Relaxed surfaces of BaLa4Au4 (Immm)

Miller indices refer to the conventional cell with roughly a = 4.0 Å, b = 28.9 Å, c = 4.8 Å. A slab's termination, or an adsorbate's site, needn't be the most stable one. Unless it was free, the lattice is the bulk crystal's, which may come from another functional.

A (010) slab (4 Au, 1 Ba and 4 La atoms), relaxed in r2SCAN with the first 2 atoms held:
9
Lattice="4.01 0 0 0 4.7604 0 0 0 27.6645" pbc="T T F"
La 2.005 0 13.666
Au 0 2.38 14.222
La 0 0 7.89
Au 2.005 2.38 8.481
Au 2.005 0 10.434
La 0 2.38 10.99
Au 0 0 16.284
La 2.005 2.38 16.767
Ba 0 0 19.641

A (010) slab (8 Au, 2 Ba and 8 La atoms), relaxed in r2SCAN:
18
Lattice="4.7604 0 0 0 8.0201 0 0 0 30.6736" pbc="T T F"
Ba 0 7.994 8.093
La 2.38 2.011 10.915
La 2.38 6.012 10.914
Au 0 0 11.398
Au 0 4.012 11.477
Au 2.38 0 13.426
Au 2.38 4.009 13.446
La 0 1.997 14.005
La 0 6.022 14.007
La 2.38 0.008 16.669
La 2.38 4.003 16.666
Au 0 2.005 17.248
Au 0 6.016 17.227
Au 2.38 6.013 19.196
Au 2.38 2.005 19.275
La 0 4.014 19.759
La 0 8.015 19.759
Ba 2.38 2.031 22.58
